Relaxed structures from a DFT study of these cases:
- Mg (P63/mmc)
- pseudomorphic Mg on Zr(0001)

They can include metastable forms and reference structures, such as a clean host or a free molecule. Learned potentials proposed many of the starting structures, and made any amorphous part.

Whole layers (MgZr8, net moment 1.8 μB), relaxed in r2SCAN+rVV10 with the first 2 atoms held:
9
Lattice="3.2337 0 0 1.6168 2.8005 0 0 0 40" pbc="T T F"
Zr 0 0 2
Zr 3.234 1.867 4.569
Zr 3.233 0.001 7.167
Zr 3.232 1.869 9.744
Zr 3.231 0.002 12.3
Zr 3.231 1.87 14.871
Zr 3.23 0.004 17.467
Zr 3.23 1.871 19.967
Mg 3.231 0.004 22.572

Whole layers (MgZr8, net moment 1.1 μB), relaxed in r2SCAN+rVV10 with the first 2 atoms held:
9
Lattice="3.2337 0 0 1.6168 2.8005 0 0 0 40" pbc="T T F"
Zr 0 0 2
Zr 3.234 1.867 4.569
Zr 0.002 0.001 7.166
Zr 3.237 1.868 9.743
Zr 0.005 0.001 12.298
Zr 3.24 1.869 14.863
Zr 0.008 0.002 17.461
Zr 3.242 1.869 19.955
Mg 1.626 0.936 22.595

Whole layers (MgZr8), relaxed in PBEsol with the first 2 atoms held:
9
Lattice="3.1849 0 0 1.5924 2.7582 0 0 0 39.3964" pbc="T T F"
Zr 0 0 1.97
Zr 3.185 1.839 4.5
Zr 1.592 2.757 7.083
Zr 3.184 1.837 9.662
Zr 1.592 2.756 12.197
Zr 3.184 1.836 14.764
Zr 1.592 2.755 17.341
Zr 3.184 1.835 19.82
Mg 1.592 0.916 22.449

Whole layers (MgZr8), relaxed in rev-vdW-DF2 with the first 2 atoms held:
9
Lattice="3.2066 0 0 1.6033 2.777 0 0 0 39.6648" pbc="T T F"
Zr 0 0 1.983
Zr 3.207 1.851 4.531
Zr 0 0.001 7.127
Zr 3.207 1.853 9.722
Zr 3.207 0.002 12.272
Zr 3.207 1.854 14.853
Zr 3.207 0.003 17.447
Zr 3.207 1.855 19.94
Mg 1.604 0.929 22.587

Whole layers (MgZr8, net moment 0.3 μB), relaxed in RPBE with the first 2 atoms held:
9
Lattice="3.2599 0 0 1.63 2.8232 0 0 0 40.324" pbc="T T F"
Zr 0 0 2.016
Zr 3.26 1.882 4.606
Zr 0 0 7.235
Zr 3.26 1.882 9.853
Zr 0 0 12.44
Zr 3.26 1.882 15.043
Zr 0 0 17.677
Zr 3.26 1.882 20.192
Mg 1.63 0.941 22.872

Whole layers (Mg2Zr8, net moment 1.1 μB), relaxed in r2SCAN+rVV10 with the first 2 atoms held:
10
Lattice="3.2337 0 0 1.6168 2.8005 0 0 0 40" pbc="T T F"
Zr 0 0 2
Zr 3.234 1.867 4.569
Zr 3.232 0 7.166
Zr 3.231 1.867 9.743
Zr 4.847 2.8 12.298
Zr 3.229 1.867 14.871
Zr 4.845 2.8 17.462
Zr 3.229 1.867 19.972
Mg 1.611 0.933 22.62
Mg 3.228 1.866 25.235

Whole layers (Mg2Zr8, net moment 1.1 μB), relaxed in r2SCAN+rVV10 with the first 2 atoms held:
10
Lattice="3.2337 0 0 1.6168 2.8005 0 0 0 40" pbc="T T F"
Zr 0 0 2
Zr 3.234 1.867 4.569
Zr 1.617 2.799 7.167
Zr 3.234 1.864 9.744
Zr 1.617 2.797 12.297
Zr 3.234 1.864 14.871
Zr 1.617 2.798 17.46
Zr 3.234 1.865 19.964
Mg 1.617 0.932 22.619
Mg 1.617 2.799 25.242

Whole layers (Mg2Zr8), relaxed in PBEsol with the first 2 atoms held:
10
Lattice="3.1849 0 0 1.5924 2.7582 0 0 0 39.3964" pbc="T T F"
Zr 0 0 1.97
Zr 3.185 1.839 4.5
Zr 3.185 0 7.084
Zr 3.184 1.839 9.662
Zr 3.184 0 12.198
Zr 3.184 1.839 14.771
Zr 3.184 0 17.339
Zr 3.184 1.839 19.842
Mg 1.591 0.92 22.476
Mg 3.184 1.839 25.106

Whole layers (Mg2Zr8), relaxed in rev-vdW-DF2 with the first 2 atoms held:
10
Lattice="3.2066 0 0 1.6033 2.777 0 0 0 39.6648" pbc="T T F"
Zr 0 0 1.983
Zr 3.207 1.851 4.531
Zr 3.203 0.001 7.129
Zr 3.2 1.853 9.723
Zr 3.198 0.003 12.274
Zr 3.196 1.854 14.86
Zr 3.195 0.003 17.445
Zr 3.195 1.855 19.962
Mg 1.592 0.929 22.605
Mg 3.195 1.855 25.255

Whole layers (Mg2Zr8, net moment 0.3 μB), relaxed in RPBE with the first 2 atoms held:
10
Lattice="3.2599 0 0 1.63 2.8232 0 0 0 40.324" pbc="T T F"
Zr 0 0 2.016
Zr 3.26 1.882 4.606
Zr 3.258 0.001 7.236
Zr 3.256 1.883 9.853
Zr 3.254 0.002 12.44
Zr 3.253 1.884 15.049
Zr 3.252 0.002 17.676
Zr 3.252 1.885 20.212
Mg 1.622 0.943 22.895
Mg 3.252 1.884 25.568

Whole layers (Mg3Zr8, net moment 1.1 μB), relaxed in r2SCAN+rVV10 with the first 2 atoms held:
11
Lattice="3.2337 0 0 1.6168 2.8005 0 0 0 40" pbc="T T F"
Zr 0 0 2
Zr 3.234 1.867 4.569
Zr 4.848 2.798 7.168
Zr 3.229 1.861 9.745
Zr 4.844 2.793 12.299
Zr 3.226 1.857 14.876
Zr 4.843 2.789 17.465
Zr 3.226 1.855 19.974
Mg 1.61 0.921 22.61
Mg 3.228 1.854 25.223
Mg 1.612 2.787 27.841

Whole layers (Mg3Zr8, net moment 1.1 μB), relaxed in r2SCAN+rVV10 with the first 2 atoms held:
11
Lattice="3.2337 0 0 1.6168 2.8005 0 0 0 40" pbc="T T F"
Zr 0 0 2
Zr 3.234 1.867 4.569
Zr 3.232 0.001 7.168
Zr 3.231 1.869 9.745
Zr 3.231 0.003 12.3
Zr 3.23 1.871 14.877
Zr 3.23 0.004 17.466
Zr 3.23 1.872 19.976
Mg 1.614 0.938 22.614
Mg 3.232 1.872 25.208
Mg 1.616 0.938 27.808

Whole layers (Mg3Zr8), relaxed in PBEsol with the first 2 atoms held:
11
Lattice="3.1849 0 0 1.5924 2.7582 0 0 0 39.3964" pbc="T T F"
Zr 0 0 1.97
Zr 3.185 1.839 4.5
Zr 0 0 7.084
Zr 3.185 1.839 9.661
Zr 3.185 0 12.198
Zr 3.184 1.839 14.773
Zr 3.184 0.001 17.336
Zr 3.184 1.84 19.842
Mg 1.592 0.92 22.462
Mg 3.184 1.84 25.078
Mg 1.592 0.92 27.707

Whole layers (Mg3Zr8), relaxed in rev-vdW-DF2 with the first 2 atoms held:
11
Lattice="3.2066 0 0 1.6033 2.777 0 0 0 39.6648" pbc="T T F"
Zr 0 0 1.983
Zr 3.207 1.851 4.531
Zr 1.605 2.776 7.13
Zr 3.21 1.849 9.722
Zr 1.608 2.773 12.274
Zr 3.213 1.847 14.864
Zr 1.611 2.772 17.444
Zr 3.214 1.846 19.963
Mg 1.611 0.92 22.594
Mg 3.215 1.846 25.214
Mg 1.611 0.92 27.865

Whole layers (Mg3Zr8, net moment 0.3 μB), relaxed in RPBE with the first 2 atoms held:
11
Lattice="3.2599 0 0 1.63 2.8232 0 0 0 40.324" pbc="T T F"
Zr 0 0 2.016
Zr 3.26 1.882 4.606
Zr 1.631 2.822 7.237
Zr 3.262 1.881 9.853
Zr 1.632 2.821 12.44
Zr 3.263 1.88 15.052
Zr 1.633 2.821 17.675
Zr 3.263 1.879 20.213
Mg 1.634 0.938 22.884
Mg 3.265 1.879 25.532
Mg 1.635 0.938 28.197

Whole layers (MgZr8, net moment 2.1 μB), relaxed in r2SCAN+rVV10 with the first 2 atoms held:
9
Lattice="3.2337 0 0 1.6168 2.8005 0 0 0 40" pbc="T T F"
Zr 0 0 2
Zr 3.234 1.867 4.569
Zr 3.233 0.001 7.174
Zr 3.232 1.87 9.738
Zr 3.231 0.003 12.3
Zr 3.231 1.871 14.896
Zr 3.231 0.004 17.399
Mg 3.23 1.872 20.095
Zr 3.23 0.005 22.751

Whole layers (MgZr8, net moment 2 μB), relaxed in r2SCAN+rVV10 with the first 2 atoms held:
9
Lattice="3.2337 0 0 1.6168 2.8005 0 0 0 40" pbc="T T F"
Zr 0 0 2
Zr 3.234 1.867 4.569
Zr 3.233 0 7.176
Zr 3.232 1.867 9.738
Zr 3.231 0 12.301
Zr 3.231 1.867 14.897
Zr 3.23 0.001 17.389
Mg 3.229 1.868 20.054
Zr 1.611 0.935 22.683

Whole layers (MgZr8, net moment 0.7 μB), relaxed in PBEsol with the first 2 atoms held:
9
Lattice="3.1849 0 0 1.5924 2.7582 0 0 0 39.3964" pbc="T T F"
Zr 0 0 1.97
Zr 3.185 1.839 4.5
Zr 1.594 2.758 7.084
Zr 3.187 1.838 9.644
Zr 1.596 2.757 12.199
Zr 3.19 1.837 14.765
Zr 1.598 2.756 17.253
Mg 3.192 1.836 19.915
Zr 1.6 0.916 22.522

Whole layers (MgZr8, net moment 0.7 μB), relaxed in rev-vdW-DF2 with the first 2 atoms held:
9
Lattice="3.2066 0 0 1.6033 2.777 0 0 0 39.6648" pbc="T T F"
Zr 0 0 1.983
Zr 3.207 1.851 4.531
Zr 0 0 7.131
Zr 3.206 1.852 9.707
Zr 3.206 0 12.278
Zr 3.206 1.852 14.861
Zr 3.206 0 17.363
Mg 3.206 1.851 20.034
Zr 1.603 0.926 22.65

Whole layers (MgZr8, net moment 1.2 μB), relaxed in RPBE with the first 2 atoms held:
9
Lattice="3.2599 0 0 1.63 2.8232 0 0 0 40.324" pbc="T T F"
Zr 0 0 2.016
Zr 3.26 1.882 4.606
Zr 1.632 2.822 7.242
Zr 3.264 1.881 9.843
Zr 1.635 2.821 12.443
Zr 3.267 1.879 15.07
Zr 1.637 2.82 17.591
Mg 3.269 1.879 20.299
Zr 1.64 0.937 22.95
